Relaxed point defects in CdGa4As4Se (R3m)

Each is one defect in a periodic cell, named by the atoms that it adds and removes. Nearby atoms may have rearranged, and its site needn't be the most stable one. Unless it was free, the lattice is the bulk crystal's, which may come from another functional.

One interstitial Te atom (As28Cd7Ga28Se7Te, charge -2), loosely relaxed in r2SCAN:
71
Lattice="-8.0845 -7.0014 0 2.0211 -10.5021 0 0 -2.3338 16.8173" pbc="T T T"
Cd -6.089 -10.552 0.031
Cd -2.036 -10.701 0.062
Cd -4.046 -7.048 0.06
Cd -2.247 -3.494 0.132
Cd -4.721 -14.43 0.339
As -2.994 -13.448 2.033
Ga -6.321 -15.32 2.148
As 1.93 -10.738 2.442
As -0.207 -6.92 2.524
As -5.933 -10.523 2.616
As -1.899 -10.316 2.641
As -4.135 -6.975 2.642
As -1.811 -3.573 2.694
Ga -0.023 -11.738 3.393
Ga -3.846 -11.588 3.367
Ga -6.12 -8.159 3.392
Ga -3.906 -4.653 3.401
Ga 0.208 -4.697 3.427
Ga -2.083 -8.064 3.451
Te -4.811 -14.476 4.031
As -4.001 -11.65 5.878
As 0.016 -11.696 5.87
As -6.072 -8.162 5.88
As -2.033 -8.15 5.913
As -4.002 -4.69 5.903
As 0.081 -4.701 5.899
As -6.107 -15.214 6.22
Ga -1.987 -12.854 6.672
Ga -0.072 -9.4 6.707
Ga -4.03 -9.338 6.687
Ga -1.961 -5.818 6.693
Ga 0.032 -2.364 6.671
Ga -4.009 -16.364 6.759
Ga -5.998 -12.837 6.768
As -1.999 -12.85 9.141
As 0.024 -2.348 9.147
As -3.991 -16.36 9.212
As -6.025 -12.818 9.214
As -0.008 -9.378 9.172
As -4.029 -9.339 9.163
As -1.985 -5.842 9.152
Ga 0.036 -7.031 9.92
Ga -1.99 -3.515 9.949
Ga -6.034 -17.53 9.956
Ga -3.995 -14.014 9.971
Ga -6.029 -10.505 9.99
Ga -2.014 -10.533 9.981
Ga -3.987 -7.02 9.977
As -6.048 -17.528 12.414
As -3.996 -14.016 12.417
As -6.048 -10.518 12.437
As -2.022 -10.534 12.436
As -4.01 -7.005 12.412
As 0.006 -7.045 12.362
As -1.993 -3.516 12.406
Ga -6.031 -15.177 13.144
Ga -4.026 -11.702 13.233
Ga 0.023 -11.699 13.205
Ga -6.021 -8.187 13.187
Ga -2.013 -8.198 13.19
Ga 0.023 -4.728 13.152
Ga -1.961 -15.182 13.252
Se -6.098 -15.171 15.526
Se -0.111 -4.908 15.548
Se -2.257 -15.328 15.605
Se -0.05 -11.744 15.609
Se -6.072 -8.29 15.57
Se -2.104 -8.152 15.59
Se -4.032 -11.723 15.653
Cd -0.073 -9.323 16.746
Cd -0.017 -2.579 16.668

One interstitial Te atom (As28Cd7Ga28Se7Te), loosely relaxed in r2SCAN:
71
Lattice="-8.0845 -7.0014 0 2.0211 -10.5021 0 0 -2.3338 16.8173" pbc="T T T"
Cd -2.199 -10.538 0.007
Cd 1.938 -10.499 0.009
Cd -5.959 -10.384 0.024
Cd -0.075 -7.054 0.027
Cd -2.056 -3.475 0.06
Cd -4.205 -6.445 0.203
Te -3.079 -13.991 1.116
As -6.022 -17.585 2.593
As -5.992 -10.561 2.615
As -1.98 -10.571 2.608
As 0.024 -7.053 2.614
As -3.991 -7.061 2.704
As -1.911 -3.589 2.681
As -4.037 -14.097 3.407
Ga 0.054 -11.751 3.405
Ga -1.959 -8.261 3.425
Ga -6.003 -8.235 3.432
Ga 0.108 -4.728 3.449
Ga -6.144 -15.319 3.472
Ga -3.984 -11.627 3.558
Ga -3.846 -4.812 3.665
As -6.072 -15.249 5.933
As 0.041 -11.703 5.869
As -6.019 -8.199 5.887
As -1.973 -8.207 5.893
As 0.074 -4.711 5.898
As -3.996 -11.647 5.993
As -3.928 -4.727 6.07
Ga 0.056 -2.37 6.645
Ga -3.997 -16.383 6.692
Ga -6.005 -12.897 6.665
Ga -1.954 -12.854 6.702
Ga 0.013 -9.403 6.724
Ga -3.987 -9.332 6.73
Ga -1.898 -5.904 6.731
As -6.046 -12.885 9.103
As 0.058 -2.344 9.088
As -4.02 -16.351 9.151
As -1.978 -12.849 9.152
As -4.011 -9.352 9.164
As -0.004 -9.371 9.164
As -1.973 -5.86 9.152
Ga -6.043 -17.528 9.906
Ga -4.01 -14.007 9.908
Ga -6.025 -10.569 9.873
Ga -3.999 -7.028 9.909
Ga 0.025 -7.032 9.913
Ga -1.936 -3.507 9.869
Ga -1.998 -10.537 9.973
As -6.046 -10.599 12.317
As -4.022 -7.03 12.342
As -0.041 -6.999 12.343
As -1.941 -3.48 12.304
As -6.068 -17.517 12.354
As -4.04 -13.993 12.361
As -2.018 -10.526 12.428
Ga -1.943 -15.157 12.935
Ga -6.1 -15.154 13.038
Ga -6.051 -8.268 12.961
Ga -4.02 -11.69 13.245
Ga 0.022 -11.688 13.18
Ga -2.014 -8.195 13.182
Ga 0.019 -4.69 13.182
Se -1.904 -15.046 15.294
Se -6.198 -8.337 15.341
Se -6.388 -14.95 15.441
Cd -4.268 -16.279 15.523
Se -0.08 -11.696 15.61
Se -2.062 -8.131 15.611
Se -0.022 -4.668 15.614
Se -4.044 -11.408 15.657

One interstitial Te atom (As28Cd7Ga28Se7Te, charge +2), loosely relaxed in r2SCAN:
71
Lattice="-8.0845 -7.0014 0 2.0211 -10.5021 0 0 -2.3338 16.8173" pbc="T T T"
Cd -5.977 -10.518 0.003
Cd -2.003 -3.485 0.05
Te -7.149 -6.695 2.148
As 0.367 -9.687 2.279
As -3.845 -13.874 2.589
As -6.064 -10.591 2.6
As -2.307 -10.455 2.564
As -3.905 -6.965 2.589
As 0.097 -7.012 2.598
As -1.977 -3.405 2.638
Ga -5.805 -14.889 3.529
Ga -1.973 -8.159 3.468
Ga -3.948 -4.64 3.461
Ga -0.007 -4.552 3.546
Ga -4.13 -11.692 3.558
Ga -0.361 -11.648 3.615
Ga -5.714 -8.375 3.563
As -6.016 -15.194 5.92
As -6.022 -8.197 5.944
As -1.99 -8.18 5.911
As -4.001 -4.676 5.905
As 0.029 -4.697 5.949
As -4.024 -11.687 5.969
As -0.012 -11.675 5.983
Ga -3.971 -16.353 6.7
Ga -6.022 -12.866 6.746
Ga -3.987 -9.361 6.738
Ga 0.024 -9.334 6.706
Ga -1.993 -5.858 6.718
Ga 0.03 -2.361 6.696
Ga -2.004 -12.877 6.755
As -3.999 -16.344 9.149
As 0.038 -9.34 9.149
As 0.025 -2.337 9.145
As -6.034 -12.856 9.182
As -2.001 -12.853 9.189
As -4.004 -9.34 9.169
As -1.979 -5.837 9.155
Ga -6.015 -17.512 9.926
Ga -6.026 -10.515 9.928
Ga -1.976 -10.512 9.937
Ga -3.98 -7.006 9.928
Ga -1.979 -3.513 9.948
Ga -4.003 -14.028 9.971
Ga 0.038 -7.025 9.951
As -6.023 -17.501 12.382
As -3.999 -14.007 12.425
As -6.028 -10.493 12.383
As -1.997 -10.486 12.388
As -3.967 -6.982 12.372
As 0.047 -7.021 12.404
As -1.97 -3.497 12.406
Ga -4.003 -11.67 13.141
Ga 0.03 -11.656 13.114
Ga -5.978 -8.144 13.076
Ga 0.059 -4.694 13.131
Ga -6.003 -15.187 13.168
Ga -1.955 -15.171 13.16
Ga -1.967 -8.17 13.186
Se -0.086 -11.618 15.536
Se -5.916 -8.091 15.481
Se -6.012 -15.179 15.604
Se -1.966 -15.184 15.594
Se -4.035 -11.641 15.575
Se -1.983 -8.139 15.624
Se 0.044 -4.79 15.568
Cd -8.047 -9.331 16.225
Cd -4 -16.322 16.812
Cd -2.067 -12.876 16.779
Cd -3.989 -9.337 16.804
Cd 0.046 -9.305 16.796

One interstitial Te atom (As28Cd7Ga28Se7Te, charge -1, atomic moments summing to 0.6 μB), loosely relaxed in r2SCAN:
71
Lattice="-8.0845 -7.0014 0 2.0211 -10.5021 0 0 -2.3338 16.8173" pbc="T T T"
Cd -2.058 -10.701 0.039
Cd -6.086 -10.545 0.03
Cd -4.081 -7.057 0.051
Cd -2.263 -3.492 0.122
Cd -4.628 -14.389 0.248
As -3.037 -13.47 2.064
Ga -6.267 -15.316 2.227
As 1.972 -10.728 2.394
As -0.166 -6.906 2.447
As -5.93 -10.495 2.615
As -1.9 -10.356 2.62
As -4.081 -6.971 2.631
As -1.822 -3.56 2.678
Ga 0.001 -11.718 3.39
Ga -3.871 -11.583 3.398
Ga -6.071 -8.135 3.399
Ga -2.025 -8.088 3.414
Ga -3.896 -4.662 3.426
Ga 0.216 -4.69 3.416
Te -4.869 -14.49 4.147
As 0.028 -11.694 5.863
As -3.995 -11.638 5.896
As -6.064 -8.154 5.88
As -2.016 -8.139 5.883
As -3.995 -4.686 5.916
As 0.088 -4.701 5.888
As -6.088 -15.205 6.34
Ga -1.978 -12.848 6.679
Ga -0.077 -9.405 6.702
Ga -4.016 -9.323 6.681
Ga -1.948 -5.817 6.692
Ga 0.04 -2.363 6.672
Ga -3.977 -16.378 6.801
Ga -5.996 -12.804 6.811
As -1.995 -12.849 9.145
As 0.023 -2.348 9.146
As -3.982 -16.363 9.24
As -6.024 -12.805 9.245
As -0.01 -9.374 9.165
As -4.02 -9.331 9.156
As -1.981 -5.843 9.151
Ga -6.038 -17.53 9.949
Ga 0.038 -7.032 9.924
Ga -3.992 -14.013 9.978
Ga -6.025 -10.488 9.991
Ga -2.012 -10.533 9.977
Ga -3.976 -7.022 9.983
Ga -1.989 -3.517 9.951
As -6.055 -17.533 12.411
As -4.002 -14.019 12.426
As -6.049 -10.515 12.436
As -2.019 -10.538 12.432
As -4.013 -7.012 12.414
As 0.012 -7.048 12.367
As -2.002 -3.522 12.412
Ga -6.03 -15.194 13.149
Ga 0.021 -4.726 13.142
Ga -1.973 -15.195 13.244
Ga -4.028 -11.701 13.219
Ga 0.02 -11.706 13.203
Ga -6.028 -8.188 13.176
Ga -2.01 -8.201 13.169
Se -0.123 -4.95 15.537
Se -2.285 -15.339 15.607
Se -6.14 -15.188 15.551
Se -4.044 -11.723 15.642
Se -0.065 -11.743 15.614
Se -6.123 -8.316 15.57
Se -2.176 -8.135 15.564
Cd -0.064 -2.626 16.627
Cd -0.169 -9.308 16.679

One interstitial Te atom (As28Cd7Ga28Se7Te, charge +1, atomic moments summing to 0.6 μB), loosely relaxed in r2SCAN:
71
Lattice="-8.0845 -7.0014 0 2.0211 -10.5021 0 0 -2.3338 16.8173" pbc="T T T"
Cd -4.014 -13.989 0.013
Cd -5.989 -10.487 0.042
Cd -4.008 -7.022 0.035
Cd 0.013 -6.957 0.014
Cd -2.034 -3.49 0.025
Cd -2.024 -10.512 0.078
As 0.693 -9.971 2.155
Te -6.867 -6.716 2.154
As -3.944 -13.93 2.617
As -6.096 -10.553 2.633
As -3.772 -7.009 2.643
As 0.018 -6.853 2.613
As -2.045 -3.451 2.613
As -2.236 -10.495 2.669
Ga -6.022 -14.926 3.442
Ga -4.137 -11.691 3.519
Ga -0.257 -11.719 3.524
Ga -1.831 -8.198 3.469
Ga -3.981 -4.672 3.451
Ga -0.054 -4.56 3.488
Ga -5.587 -8.407 3.603
As -6.036 -15.195 5.875
As 0.014 -11.673 5.932
As -1.973 -8.179 5.917
As -4.008 -4.669 5.9
As 0.015 -4.671 5.92
As -4.032 -11.685 5.952
As -6.006 -8.185 5.964
Ga -3.987 -16.332 6.682
Ga -6.041 -12.861 6.703
Ga -1.99 -12.858 6.715
Ga -3.977 -9.36 6.735
Ga 0.037 -9.345 6.706
Ga -1.988 -5.85 6.698
Ga 0.034 -2.355 6.695
As -4.009 -16.324 9.141
As -1.986 -5.833 9.147
As 0.029 -2.326 9.15
As -6.049 -12.849 9.156
As -1.999 -12.843 9.163
As -4.008 -9.334 9.169
As 0.037 -9.342 9.154
Ga -6.011 -17.502 9.936
Ga -6.028 -10.515 9.931
Ga -1.984 -10.509 9.929
Ga -3.995 -6.995 9.925
Ga 0.032 -7.02 9.948
Ga -1.98 -3.508 9.938
Ga -4.011 -14.005 9.954
As -6.029 -17.49 12.391
As -4.018 -13.994 12.416
As -6.032 -10.489 12.392
As -2.014 -10.476 12.377
As -3.989 -6.967 12.378
As 0.036 -7.006 12.406
As -1.988 -3.486 12.398
Ga 0.013 -11.641 13.099
Ga -5.993 -8.142 13.11
Ga 0.045 -4.675 13.14
Ga -6.019 -15.175 13.191
Ga -1.976 -15.151 13.176
Ga -4.009 -11.664 13.167
Ga -1.983 -8.158 13.179
Se -0.127 -11.577 15.507
Se -5.97 -8.122 15.516
Se -6.037 -15.158 15.623
Se -1.999 -15.139 15.607
Se -4.015 -11.66 15.602
Se -2.022 -8.146 15.609
Se 0.029 -4.766 15.576
Cd 1.957 -12.822 16.333
